Relaxed structures: ZnVO3

In ZnVO3, one O atom in 18 (4-fold site) was replaced by N, P or Cl. All runs used one cell of 30 atoms, in which the atoms and the lattice relaxed.

N substituting for O (4-fold site) in ZnVO3 (Cmcm), 1 in 18, spin-polarized, relaxed in PBEsol:
30
Lattice="-5.2684 0.0427 5.1766 2.6314 -5.0187 5.1316 2.6294 5.1013 5.2137" pbc="T T T"
Zn 0.018 0.8 1.261
O -1.393 0.003 2.606
Zn 0.038 -0.789 3.854
V -2.643 0.71 3.958
N -3.905 0.044 5.169
O -1.333 0.043 5.171
O 1.395 0.047 5.182
O -2.656 -2.268 6.394
V -2.647 -0.616 6.373
O 2.616 -2.319 6.5
V 2.64 -0.673 6.477
Zn 0.039 0.873 6.495
O -0.036 2.757 6.543
O -1.399 0.076 7.736
O -3.836 0.014 7.779
O 1.391 0.032 7.769
O 3.882 0.066 7.77
V -2.629 0.789 9.042
O -2.667 2.437 9.003
O -0.015 -2.657 9.075
Zn -0.025 -0.754 9.057
V 2.614 0.776 9.059
O 2.608 2.426 9.058
O -1.391 0.084 10.347
O 1.356 0.074 10.344
O 3.825 0.078 10.357
Zn -0.014 0.928 11.634
V 2.614 -0.61 11.655
O 1.417 0.19 12.905
Zn 0.021 -0.682 14.257

N substituting for O (4-fold site) in ZnVO3 (Cmcm), 1 in 18, spin-polarized, relaxed in r2SCAN:
30
Lattice="-5.2797 0.0343 5.1976 2.6379 -5.019 5.1616 2.6374 5.0871 5.2291" pbc="T T T"
Zn 0.003 0.78 1.278
O -1.395 0.001 2.626
Zn 0.045 -0.779 3.869
V -2.647 0.706 3.983
N -3.9 0.036 5.192
O -1.339 0.035 5.194
O 1.399 0.041 5.199
O -2.663 -2.278 6.432
V -2.649 -0.627 6.396
O 2.633 -2.332 6.517
V 2.65 -0.686 6.499
Zn 0.047 0.844 6.525
O -0.038 2.733 6.567
O -3.848 0.005 7.801
O 1.396 0.016 7.803
O -1.401 0.062 7.761
O 3.893 0.059 7.798
O -2.669 2.43 9.04
O -0.015 -2.662 9.113
Zn -0.02 -0.751 9.097
V -2.633 0.782 9.073
V 2.622 0.767 9.1
O 2.61 2.417 9.103
O -1.392 0.071 10.382
O 1.364 0.058 10.394
O 3.84 0.062 10.405
V 2.621 -0.634 11.712
Zn -0.008 0.894 11.683
O 1.42 0.168 12.973
Zn 0.011 -0.683 14.311

P substituting for O (4-fold site) in ZnVO3 (Cmcm), 1 in 18, spin-polarized, relaxed in PBEsol:
30
Lattice="-5.4282 0.065 5.2316 2.7186 -5.0846 5.173 2.6776 5.1516 5.2588" pbc="T T T"
O -1.306 0.018 2.572
V -2.561 0.832 3.829
Zn 0.032 -0.782 3.935
O -1.378 0.07 5.222
O 1.418 0.17 5.248
P -4.158 -0.084 5.255
Zn 2.536 -4.065 6.408
O -2.367 -2.423 6.487
V 2.631 -0.556 6.542
Zn -0.018 0.974 6.485
O 2.464 -2.195 6.603
O -0.092 2.87 6.628
V -2.479 -0.796 6.658
O 3.935 0.074 7.849
O 1.413 0.185 7.802
O -1.292 0.142 7.881
O -3.7 -0.446 8.075
O -3.062 2.288 8.786
O 0.144 -2.604 9.117
Zn 0.011 -0.706 9.142
V -2.708 0.693 9.109
V 2.606 0.817 9.14
O 2.608 2.459 9.221
Zn -3.027 4.153 9.158
O 1.349 0.046 10.419
O 3.777 0.094 10.415
O -1.487 0.143 10.491
V 2.68 -0.56 11.755
Zn -0.023 0.854 11.785
O 1.576 0.317 12.936

Cl substituting for O (4-fold site) in ZnVO3 (Cmcm), 1 in 18, spin-polarized, relaxed in PBEsol:
30
Lattice="-5.0101 0.0156 4.9029 3.1085 -5.032 5.4971 3.1299 5.1024 5.5494" pbc="T T T"
O -1.329 0.084 2.342
V -2.437 0.633 3.755
Zn 0.401 -0.712 4.098
O -1.13 0.015 5.04
Cl -3.874 -0.683 5.283
O 1.9 0.026 5.588
Zn 2.802 -3.987 6.54
V -1.909 -0.756 6.629
O 0.598 2.803 6.639
O -1.705 -2.425 6.668
O 3.343 -2.253 6.781
V 3.252 -0.585 6.845
Zn 0.718 0.952 6.85
O -3.116 -0.088 7.933
O -0.638 0.014 7.86
O 4.551 0.085 8.141
O 2.08 0.108 8.212
O -2.128 2.395 8.937
V -1.934 0.76 9.116
Zn 0.713 -0.844 9.33
O 0.584 -2.727 9.397
V 3.348 0.827 9.492
O 3.31 2.479 9.488
O -0.588 0.24 10.452
O 4.71 0.248 10.745
O 2.243 -0.03 10.826
Zn 0.853 0.964 11.799
V 3.588 -0.575 12.14
O 2.473 0.058 13.539
Zn 0.853 -0.769 14.274
